Relaxed structures from a DFT study of these cases:
- a single Cu adatom on bare Ge(100), with buckled dimers (p(2×2))
- a 2-atom Cu cluster on bare Ge(100), with buckled dimers (p(2×2))
- a 3-atom Cu cluster on bare Ge(100), with buckled dimers (p(2×2))
- a 4-atom Cu cluster on bare Ge(100), with buckled dimers (p(2×2))
- a 5-atom Cu cluster on bare Ge(100), with buckled dimers (p(2×2))
- a 6-atom Cu cluster on bare Ge(100), with buckled dimers (p(2×2))

They can include metastable forms and reference structures, such as a clean host or a free molecule. Learned potentials proposed many of the starting structures, and made any amorphous part.

A slab (Cu5Ge56H16), relaxed in PBEsol with the first 32 atoms held:
77
Lattice="11.3135 0 0 0 11.3135 0 0 0 28.2" pbc="T T F"
H 3.683 0.842 2.007
H 9.322 0.855 2
H 4.815 1.974 2.007
H 10.459 1.992 2
H 0.855 3.665 2
H 6.499 3.683 2.007
H 1.992 4.802 2
H 7.63 4.815 2.007
H 3.665 6.512 2
H 9.34 6.499 2.007
H 4.802 7.648 2
H 10.472 7.63 2.007
H 0.842 9.34 2.007
H 6.512 9.322 2
H 1.974 10.472 2.007
H 7.648 10.459 2
Ge 2.828 0 2.938
Ge 8.485 0 2.938
Ge 0 2.828 2.938
Ge 5.657 2.828 2.938
Ge 2.828 5.657 2.938
Ge 8.485 5.657 2.938
Ge 0 8.485 2.938
Ge 5.657 8.485 2.938
Ge 1.414 1.414 4.352
Ge 7.071 1.414 4.352
Ge 4.243 4.242 4.352
Ge 9.899 4.242 4.352
Ge 1.414 7.071 4.352
Ge 7.071 7.071 4.352
Ge 4.243 9.899 4.352
Ge 9.899 9.899 4.352
Ge 11.286 0.025 5.787
Ge 2.818 2.826 5.753
Ge 8.52 2.796 5.777
Ge 11.307 5.649 5.753
Ge 5.672 5.66 5.78
Ge 2.839 8.495 5.769
Ge 8.457 8.508 5.765
Ge 5.68 11.285 5.758
Ge 4.232 1.368 7.106
Ge 7.122 4.248 7.141
Ge 9.889 7.082 7.115
Ge 1.427 9.929 7.147
Ge 1.335 4.171 7.18
Ge 4.29 7.129 7.224
Ge 9.851 1.374 7.308
Ge 7.122 9.96 7.261
Ge 5.721 2.754 8.44
Ge 2.793 5.599 8.547
Ge 11.252 8.555 8.478
Ge 2.827 0.02 8.572
Ge 8.489 5.69 8.563
Ge 11.299 2.756 8.762
Ge 5.793 8.582 8.827
Ge 8.516 11.265 8.908
Cu 3.524 7.85 9.585
Ge 4.258 4.114 9.792
Ge 1.21 7.006 9.829
Ge 9.903 4.329 10.111
Ge 1.388 1.25 10.162
Ge 6.785 1.339 10.194
Ge 7.361 7.181 10.172
Ge 4.299 10.158 10.161
Ge 10.048 9.733 10.263
Ge 7.637 3.582 10.951
Ge 5.878 5.426 11.226
Ge 3.164 2.532 11.414
Ge 10.971 6.04 11.628
Ge 2.433 8.823 11.571
Ge 0.545 10.753 11.785
Ge 5.004 0.632 11.936
Ge 9.086 7.972 11.886
Cu 1.406 4.222 11.98
Cu 4.237 7.122 11.966
Cu 3.745 4.763 12.195
Cu 1.938 6.546 12.2

A slab (Cu5Ge56H16), relaxed in rev-vdW-DF2 with the first 32 atoms held:
77
Lattice="11.3135 0 0 0 11.3135 0 0 0 28.2" pbc="T T F"
H 3.683 0.842 2.007
H 9.322 0.855 2
H 4.815 1.974 2.007
H 10.459 1.992 2
H 0.855 3.665 2
H 6.499 3.683 2.007
H 1.992 4.802 2
H 7.63 4.815 2.007
H 3.665 6.512 2
H 9.34 6.499 2.007
H 4.802 7.648 2
H 10.472 7.63 2.007
H 0.842 9.34 2.007
H 6.512 9.322 2
H 1.974 10.472 2.007
H 7.648 10.459 2
Ge 2.828 0 2.938
Ge 8.485 0 2.938
Ge 0 2.828 2.938
Ge 5.657 2.828 2.938
Ge 2.828 5.657 2.938
Ge 8.485 5.657 2.938
Ge 0 8.485 2.938
Ge 5.657 8.485 2.938
Ge 1.414 1.414 4.352
Ge 7.071 1.414 4.352
Ge 4.243 4.242 4.352
Ge 9.899 4.242 4.352
Ge 1.414 7.071 4.352
Ge 7.071 7.071 4.352
Ge 4.243 9.899 4.352
Ge 9.899 9.899 4.352
Ge 11.289 0.022 5.819
Ge 2.818 2.83 5.784
Ge 8.514 2.802 5.808
Ge 5.668 5.659 5.814
Ge 11.305 5.653 5.783
Ge 2.838 8.495 5.803
Ge 8.455 8.51 5.792
Ge 5.673 11.293 5.789
Ge 4.232 1.38 7.172
Ge 1.337 4.179 7.238
Ge 7.121 4.253 7.211
Ge 9.892 7.094 7.17
Ge 1.428 9.929 7.214
Ge 4.281 7.125 7.294
Ge 7.118 9.964 7.31
Ge 9.85 1.38 7.357
Ge 5.713 2.766 8.548
Ge 8.494 5.71 8.644
Ge 11.243 8.563 8.578
Ge 2.817 0.037 8.662
Ge 2.78 5.601 8.658
Ge 11.296 2.767 8.844
Ge 5.781 8.579 8.892
Ge 8.511 11.273 8.985
Cu 3.477 7.88 9.738
Ge 4.244 4.12 9.941
Ge 1.17 6.994 9.975
Ge 9.887 4.334 10.219
Ge 1.373 1.262 10.285
Ge 6.784 1.326 10.317
Ge 7.357 7.202 10.277
Ge 4.311 10.182 10.262
Ge 10.028 9.749 10.378
Ge 7.633 3.572 11.129
Ge 5.864 5.449 11.391
Ge 3.163 2.531 11.589
Ge 2.393 8.868 11.734
Ge 10.924 6.037 11.808
Ge 0.483 10.812 11.962
Ge 5.03 0.59 12.114
Ge 9.025 8.026 12.065
Cu 1.387 4.216 12.228
Cu 4.22 7.172 12.182
Cu 1.898 6.575 12.422
Cu 3.748 4.775 12.456

A slab (Cu6Ge56H16), relaxed in r2SCAN+rVV10 with the first 32 atoms held:
78
Lattice="11.3135 0 0 0 11.3135 0 0 0 28.2" pbc="T T F"
H 3.683 0.842 2.007
H 9.322 0.855 2
H 4.815 1.974 2.007
H 10.459 1.992 2
H 0.855 3.665 2
H 6.499 3.683 2.007
H 1.992 4.802 2
H 7.63 4.815 2.007
H 3.665 6.512 2
H 9.34 6.499 2.007
H 4.802 7.648 2
H 10.472 7.63 2.007
H 0.842 9.34 2.007
H 6.512 9.322 2
H 1.974 10.472 2.007
H 7.648 10.459 2
Ge 2.828 0 2.938
Ge 8.485 0 2.938
Ge 0 2.828 2.938
Ge 5.657 2.828 2.938
Ge 2.828 5.657 2.938
Ge 8.485 5.657 2.938
Ge 0 8.485 2.938
Ge 5.657 8.485 2.938
Ge 1.414 1.414 4.352
Ge 7.071 1.414 4.352
Ge 4.243 4.242 4.352
Ge 9.899 4.242 4.352
Ge 1.414 7.071 4.352
Ge 7.071 7.071 4.352
Ge 4.243 9.899 4.352
Ge 9.899 9.899 4.352
Ge 2.82 2.842 5.739
Ge 8.478 2.821 5.767
Ge 0.002 5.665 5.765
Ge 5.625 5.702 5.763
Ge 2.852 8.459 5.795
Ge 8.475 8.49 5.763
Ge 0.007 11.292 5.771
Ge 5.674 11.301 5.763
Ge 4.212 1.396 7.095
Ge 7.039 4.264 7.094
Ge 9.92 7.114 7.149
Ge 9.875 1.366 7.204
Ge 1.492 4.315 7.181
Ge 7.017 9.825 7.224
Ge 1.414 9.863 7.171
Ge 4.285 7.103 7.306
Ge 0.075 2.853 8.525
Ge 5.6 2.869 8.451
Ge 8.447 5.671 8.477
Ge 2.914 11.232 8.51
Ge 11.311 8.482 8.619
Ge 8.363 11.202 8.721
Ge 2.842 5.726 8.751
Ge 5.661 8.511 8.872
Cu 10.563 0.631 9.582
Ge 9.988 4.36 9.811
Ge 1.58 1.4 9.863
Ge 6.787 1.354 9.915
Ge 4.228 4.157 10.092
Ge 7.327 7.11 10.182
Ge 1.466 7.234 10.168
Ge 9.8 9.652 10.181
Ge 4.106 9.975 10.255
Ge 6.418 4.948 10.931
Ge 8.216 3.09 11.164
Ge 11.017 5.948 11.412
Ge 3.154 2.44 11.542
Ge 0.348 10.983 11.535
Ge 5.104 0.548 11.672
Ge 2.316 9.017 11.785
Ge 9.079 7.863 11.885
Cu 9.813 1.314 12.097
Cu 1.4 4.229 12.102
Cu 0.862 1.909 12.235
Cu 10.369 3.691 12.182
Cu 7.228 1.315 12.373

A slab (Cu6Ge56H16), relaxed in r2SCAN+rVV10 with the first 32 atoms held:
78
Lattice="11.3135 0 0 0 11.3135 0 0 0 28.2" pbc="T T F"
H 3.683 0.842 2.007
H 9.322 0.855 2
H 4.815 1.974 2.007
H 10.459 1.992 2
H 0.855 3.665 2
H 6.499 3.683 2.007
H 1.992 4.802 2
H 7.63 4.815 2.007
H 3.665 6.512 2
H 9.34 6.499 2.007
H 4.802 7.648 2
H 10.472 7.63 2.007
H 0.842 9.34 2.007
H 6.512 9.322 2
H 1.974 10.472 2.007
H 7.648 10.459 2
Ge 2.828 0 2.938
Ge 8.485 0 2.938
Ge 0 2.828 2.938
Ge 5.657 2.828 2.938
Ge 2.828 5.657 2.938
Ge 8.485 5.657 2.938
Ge 0 8.485 2.938
Ge 5.657 8.485 2.938
Ge 1.414 1.414 4.352
Ge 7.071 1.414 4.352
Ge 4.243 4.242 4.352
Ge 9.899 4.242 4.352
Ge 1.414 7.071 4.352
Ge 7.071 7.071 4.352
Ge 4.243 9.899 4.352
Ge 9.899 9.899 4.352
Ge 11.293 0.017 5.753
Ge 2.82 2.843 5.756
Ge 8.505 2.805 5.753
Ge 0.011 5.651 5.755
Ge 5.636 5.681 5.759
Ge 2.856 8.461 5.759
Ge 8.451 8.513 5.769
Ge 5.681 11.283 5.769
Ge 4.261 1.41 7.107
Ge 7.071 4.241 7.088
Ge 9.892 7.092 7.106
Ge 1.417 9.899 7.088
Ge 9.87 1.382 7.231
Ge 1.434 4.265 7.201
Ge 4.274 7.099 7.256
Ge 7.035 9.867 7.29
Ge 5.673 2.827 8.492
Ge 8.456 5.691 8.471
Ge 0 8.501 8.49
Ge 2.864 11.284 8.473
Ge 0 2.829 8.58
Ge 2.855 5.684 8.654
Ge 8.448 11.277 8.726
Ge 5.649 8.478 8.837
Ge 1.421 1.315 9.865
Ge 9.798 4.247 9.865
Ge 4.456 4.335 9.969
Ge 1.508 7.286 9.97
Ge 7.073 1.528 10.099
Ge 10.014 9.903 10.097
Ge 7.087 6.866 10.189
Ge 4.038 9.915 10.192
Ge 4.885 0.784 11.019
Ge 9.272 7.713 11.015
Ge 3.099 2.663 11.259
Ge 11.149 5.926 11.258
Ge 8.196 3.207 11.537
Ge 0.378 11.027 11.535
Ge 6.22 5.107 11.771
Ge 2.276 9.049 11.773
Cu 9.94 1.456 12.162
Cu 0.943 2.035 12.186
Cu 10.521 3.771 12.185
Cu 3.873 4.997 12.258
Cu 2.17 6.701 12.258
Cu 1.557 4.385 12.394

A slab (Cu6Ge56H16), relaxed in r2SCAN+rVV10 with the first 32 atoms held:
78
Lattice="11.3135 0 0 0 11.3135 0 0 0 28.2" pbc="T T F"
H 3.683 0.842 2.007
H 9.322 0.855 2
H 4.815 1.974 2.007
H 10.459 1.992 2
H 0.855 3.665 2
H 6.499 3.683 2.007
H 1.992 4.802 2
H 7.63 4.815 2.007
H 3.665 6.512 2
H 9.34 6.499 2.007
H 4.802 7.648 2
H 10.472 7.63 2.007
H 0.842 9.34 2.007
H 6.512 9.322 2
H 1.974 10.472 2.007
H 7.648 10.459 2
Ge 2.828 0 2.938
Ge 8.485 0 2.938
Ge 0 2.828 2.938
Ge 5.657 2.828 2.938
Ge 2.828 5.657 2.938
Ge 8.485 5.657 2.938
Ge 0 8.485 2.938
Ge 5.657 8.485 2.938
Ge 1.414 1.414 4.352
Ge 7.071 1.414 4.352
Ge 4.243 4.242 4.352
Ge 9.899 4.242 4.352
Ge 1.414 7.071 4.352
Ge 7.071 7.071 4.352
Ge 4.243 9.899 4.352
Ge 9.899 9.899 4.352
Ge 8.448 8.502 5.747
Ge 11.301 0.017 5.76
Ge 2.833 2.817 5.761
Ge 8.508 2.803 5.761
Ge 5.658 5.668 5.752
Ge 11.312 5.658 5.755
Ge 2.829 8.502 5.762
Ge 5.687 11.281 5.78
Ge 4.244 1.376 7.145
Ge 7.105 4.264 7.109
Ge 9.878 7.086 7.086
Ge 1.428 9.942 7.137
Ge 9.828 1.335 7.243
Ge 1.375 4.192 7.188
Ge 4.308 7.136 7.194
Ge 7.117 9.912 7.278
Ge 11.154 8.646 8.416
Ge 5.724 2.805 8.462
Ge 8.475 5.707 8.504
Ge 2.805 0.033 8.59
Ge 2.806 5.746 8.58
Ge 11.216 2.745 8.69
Ge 5.681 8.576 8.804
Ge 8.5 11.26 8.845
Cu 2.053 3.594 9.653
Ge 1.127 7.105 9.736
Cu 5.025 6.393 9.797
Ge 4.387 4.101 10.015
Ge 9.861 4.313 10.023
Ge 6.834 1.338 10.144
Ge 1.374 1.281 10.15
Ge 7.378 7.129 10.17
Ge 10.005 9.809 10.235
Ge 4.206 10.065 10.203
Ge 7.736 3.475 10.899
Ge 2.033 9.067 11.078
Ge 10.954 6.023 11.448
Cu 3.983 7.815 11.575
Ge 3.144 2.618 11.683
Ge 5.043 0.592 11.798
Ge 6.269 5.391 11.755
Ge 9.089 8.017 11.838
Ge 0.376 10.925 11.787
Cu 3.888 5.402 12.038
Cu 1.557 4.435 12.05
Cu 1.878 6.789 12.06

A slab (Cu6Ge56H16), relaxed in PBEsol with the first 32 atoms held:
78
Lattice="11.3135 0 0 0 11.3135 0 0 0 28.2" pbc="T T F"
H 3.683 0.842 2.007
H 9.322 0.855 2
H 4.815 1.974 2.007
H 10.459 1.992 2
H 0.855 3.665 2
H 6.499 3.683 2.007
H 1.992 4.802 2
H 7.63 4.815 2.007
H 3.665 6.512 2
H 9.34 6.499 2.007
H 4.802 7.648 2
H 10.472 7.63 2.007
H 0.842 9.34 2.007
H 6.512 9.322 2
H 1.974 10.472 2.007
H 7.648 10.459 2
Ge 2.828 0 2.938
Ge 8.485 0 2.938
Ge 0 2.828 2.938
Ge 5.657 2.828 2.938
Ge 2.828 5.657 2.938
Ge 8.485 5.657 2.938
Ge 0 8.485 2.938
Ge 5.657 8.485 2.938
Ge 1.414 1.414 4.352
Ge 7.071 1.414 4.352
Ge 4.243 4.242 4.352
Ge 9.899 4.242 4.352
Ge 1.414 7.071 4.352
Ge 7.071 7.071 4.352
Ge 4.243 9.899 4.352
Ge 9.899 9.899 4.352
Ge 11.291 0.017 5.755
Ge 2.82 2.843 5.762
Ge 8.506 2.801 5.756
Ge 0.009 5.653 5.763
Ge 5.64 5.673 5.768
Ge 2.851 8.462 5.767
Ge 8.451 8.515 5.775
Ge 5.684 11.283 5.773
Ge 4.255 1.401 7.119
Ge 7.069 4.222 7.108
Ge 9.88 7.085 7.124
Ge 1.398 9.89 7.102
Ge 9.871 1.381 7.237
Ge 1.434 4.266 7.21
Ge 4.278 7.101 7.259
Ge 7.032 9.864 7.301
Ge 5.67 2.802 8.53
Ge 8.437 5.691 8.494
Ge 11.289 8.501 8.527
Ge 2.862 11.266 8.484
Ge 0 2.825 8.59
Ge 2.859 5.687 8.666
Ge 8.45 11.279 8.735
Ge 5.646 8.475 8.846
Ge 1.438 1.327 9.879
Ge 9.82 4.266 9.879
Ge 4.488 4.373 9.985
Ge 1.547 7.322 9.981
Ge 7.118 1.538 10.146
Ge 10.015 9.935 10.144
Ge 7.085 6.874 10.212
Ge 4.047 9.921 10.204
Ge 4.892 0.817 11.008
Ge 9.299 7.712 11.003
Ge 3.109 2.694 11.277
Ge 11.191 5.936 11.271
Ge 8.221 3.237 11.579
Ge 0.405 11.045 11.571
Ge 6.226 5.118 11.819
Ge 2.29 9.061 11.812
Cu 9.951 1.46 12.129
Cu 0.957 2.046 12.195
Cu 10.533 3.782 12.194
Cu 3.874 4.995 12.267
Cu 2.177 6.704 12.262
Cu 1.56 4.392 12.417

A slab (Cu6Ge56H16), relaxed in rev-vdW-DF2 with the first 32 atoms held:
78
Lattice="11.3135 0 0 0 11.3135 0 0 0 28.2" pbc="T T F"
H 3.683 0.842 2.007
H 9.322 0.855 2
H 4.815 1.974 2.007
H 10.459 1.992 2
H 0.855 3.665 2
H 6.499 3.683 2.007
H 1.992 4.802 2
H 7.63 4.815 2.007
H 3.665 6.512 2
H 9.34 6.499 2.007
H 4.802 7.648 2
H 10.472 7.63 2.007
H 0.842 9.34 2.007
H 6.512 9.322 2
H 1.974 10.472 2.007
H 7.648 10.459 2
Ge 2.828 0 2.938
Ge 8.485 0 2.938
Ge 0 2.828 2.938
Ge 5.657 2.828 2.938
Ge 2.828 5.657 2.938
Ge 8.485 5.657 2.938
Ge 0 8.485 2.938
Ge 5.657 8.485 2.938
Ge 1.414 1.414 4.352
Ge 7.071 1.414 4.352
Ge 4.243 4.242 4.352
Ge 9.899 4.242 4.352
Ge 1.414 7.071 4.352
Ge 7.071 7.071 4.352
Ge 4.243 9.899 4.352
Ge 9.899 9.899 4.352
Ge 11.295 0.015 5.785
Ge 2.82 2.844 5.797
Ge 8.506 2.805 5.785
Ge 0.014 5.651 5.797
Ge 5.638 5.675 5.795
Ge 2.851 8.463 5.796
Ge 8.457 8.51 5.804
Ge 5.68 11.287 5.802
Ge 4.264 1.411 7.187
Ge 7.075 4.236 7.162
Ge 9.895 7.093 7.189
Ge 1.409 9.896 7.165
Ge 9.881 1.391 7.286
Ge 1.44 4.27 7.282
Ge 4.272 7.097 7.314
Ge 7.037 9.867 7.343
Ge 5.678 2.826 8.616
Ge 8.453 5.69 8.584
Ge 0.001 8.498 8.623
Ge 2.865 11.279 8.581
Ge 0.001 2.827 8.685
Ge 2.866 5.688 8.777
Ge 8.459 11.284 8.796
Ge 5.649 8.475 8.91
Ge 1.435 1.335 10.01
Ge 9.813 4.249 10.013
Ge 4.505 4.386 10.131
Ge 1.555 7.315 10.137
Ge 7.118 1.528 10.232
Ge 10.018 9.947 10.236
Ge 7.073 6.881 10.311
Ge 4.051 9.896 10.31
Ge 4.909 0.779 11.157
Ge 9.268 7.739 11.161
Ge 3.122 2.686 11.432
Ge 11.165 5.939 11.427
Ge 8.212 3.215 11.723
Ge 0.401 11.04 11.717
Ge 6.257 5.14 11.988
Ge 2.315 9.079 11.986
Cu 9.94 1.441 12.353
Cu 0.973 2.038 12.414
Cu 10.526 3.792 12.418
Cu 3.905 5.025 12.483
Cu 2.202 6.729 12.486
Cu 1.577 4.403 12.637

A slab (Cu6Ge56H16), relaxed in PBEsol with the first 32 atoms held:
78
Lattice="11.3135 0 0 0 11.3135 0 0 0 28.2" pbc="T T F"
H 3.683 0.842 2.007
H 9.322 0.855 2
H 4.815 1.974 2.007
H 10.459 1.992 2
H 0.855 3.665 2
H 6.499 3.683 2.007
H 1.992 4.802 2
H 7.63 4.815 2.007
H 3.665 6.512 2
H 9.34 6.499 2.007
H 4.802 7.648 2
H 10.472 7.63 2.007
H 0.842 9.34 2.007
H 6.512 9.322 2
H 1.974 10.472 2.007
H 7.648 10.459 2
Ge 2.828 0 2.938
Ge 8.485 0 2.938
Ge 0 2.828 2.938
Ge 5.657 2.828 2.938
Ge 2.828 5.657 2.938
Ge 8.485 5.657 2.938
Ge 0 8.485 2.938
Ge 5.657 8.485 2.938
Ge 1.414 1.414 4.352
Ge 7.071 1.414 4.352
Ge 4.243 4.242 4.352
Ge 9.899 4.242 4.352
Ge 1.414 7.071 4.352
Ge 7.071 7.071 4.352
Ge 4.243 9.899 4.352
Ge 9.899 9.899 4.352
Ge 11.302 0.014 5.766
Ge 2.831 2.816 5.767
Ge 8.512 2.799 5.766
Ge 0.003 5.658 5.762
Ge 5.657 5.667 5.759
Ge 2.834 8.497 5.771
Ge 8.447 8.501 5.751
Ge 5.686 11.28 5.782
Ge 7.112 4.267 7.117
Ge 9.878 7.085 7.097
Ge 1.434 9.944 7.149
Ge 4.236 1.37 7.154
Ge 1.379 4.193 7.205
Ge 4.32 7.139 7.217
Ge 9.822 1.324 7.256
Ge 7.112 9.91 7.283
Ge 11.139 8.669 8.427
Ge 5.74 2.787 8.461
Ge 8.479 5.703 8.524
Ge 2.799 0.032 8.619
Ge 2.817 5.753 8.628
Ge 11.209 2.754 8.699
Ge 5.681 8.587 8.848
Ge 8.483 11.253 8.867
Cu 2.055 3.6 9.667
Ge 1.069 7.071 9.747
Cu 5.041 6.383 9.793
Ge 4.41 4.08 10.03
Ge 9.841 4.298 10.053
Ge 1.356 1.295 10.162
Ge 6.81 1.327 10.171
Ge 7.391 7.147 10.175
Ge 9.984 9.806 10.264
Ge 4.19 10.079 10.258
Ge 7.682 3.5 10.897
Ge 1.921 9.115 11.074
Cu 3.894 7.857 11.412
Ge 10.927 6.009 11.496
Ge 3.131 2.658 11.726
Ge 4.994 0.643 11.825
Ge 6.257 5.426 11.799
Ge 0.34 10.966 11.82
Ge 9.109 7.972 11.878
Cu 1.55 4.481 12.022
Cu 3.857 5.469 11.971
Cu 1.843 6.835 12.067

A slab (Cu6Ge56H16), relaxed in rev-vdW-DF2 with the first 32 atoms held:
78
Lattice="11.3135 0 0 0 11.3135 0 0 0 28.2" pbc="T T F"
H 3.683 0.842 2.007
H 9.322 0.855 2
H 4.815 1.974 2.007
H 10.459 1.992 2
H 0.855 3.665 2
H 6.499 3.683 2.007
H 1.992 4.802 2
H 7.63 4.815 2.007
H 3.665 6.512 2
H 9.34 6.499 2.007
H 4.802 7.648 2
H 10.472 7.63 2.007
H 0.842 9.34 2.007
H 6.512 9.322 2
H 1.974 10.472 2.007
H 7.648 10.459 2
Ge 2.828 0 2.938
Ge 8.485 0 2.938
Ge 0 2.828 2.938
Ge 5.657 2.828 2.938
Ge 2.828 5.657 2.938
Ge 8.485 5.657 2.938
Ge 0 8.485 2.938
Ge 5.657 8.485 2.938
Ge 1.414 1.414 4.352
Ge 7.071 1.414 4.352
Ge 4.243 4.242 4.352
Ge 9.899 4.242 4.352
Ge 1.414 7.071 4.352
Ge 7.071 7.071 4.352
Ge 4.243 9.899 4.352
Ge 9.899 9.899 4.352
Ge 11.311 0.009 5.798
Ge 2.834 2.81 5.796
Ge 8.511 2.8 5.807
Ge 5.677 5.65 5.796
Ge 11.296 5.659 5.799
Ge 2.828 8.5 5.802
Ge 8.472 8.492 5.796
Ge 5.68 11.293 5.807
Ge 4.239 1.384 7.218
Ge 1.351 4.165 7.247
Ge 7.11 4.247 7.214
Ge 9.871 7.065 7.211
Ge 1.428 9.929 7.217
Ge 9.839 1.324 7.314
Ge 4.324 7.132 7.252
Ge 7.158 9.965 7.311
Ge 5.753 2.742 8.591
Ge 11.195 8.605 8.557
Ge 2.815 0.024 8.688
Ge 2.771 5.711 8.65
Ge 8.471 5.67 8.682
Ge 11.15 2.766 8.856
Ge 5.722 8.653 8.857
Ge 8.498 11.303 9.001
Cu 5.013 6.427 9.75
Cu 2.065 3.466 9.754
Ge 1.295 7.179 9.934
Ge 4.369 4.12 10.075
Ge 1.256 1.145 10.264
Ge 9.728 4.241 10.295
Ge 7.347 7.23 10.252
Ge 4.249 10.077 10.294
Ge 6.965 1.519 10.363
Ge 10.007 9.779 10.37
Ge 10.95 6.083 11.504
Ge 2.403 8.846 11.495
Ge 5.114 0.577 11.867
Ge 3.102 2.501 11.853
Ge 7.903 3.373 11.857
Ge 5.988 5.402 11.858
Cu 1.297 4.293 12.108
Cu 4.182 7.197 12.112
Ge 9.051 7.971 12.072
Ge 0.509 10.727 12.059
Cu 1.851 6.63 12.434
Cu 3.667 4.824 12.461
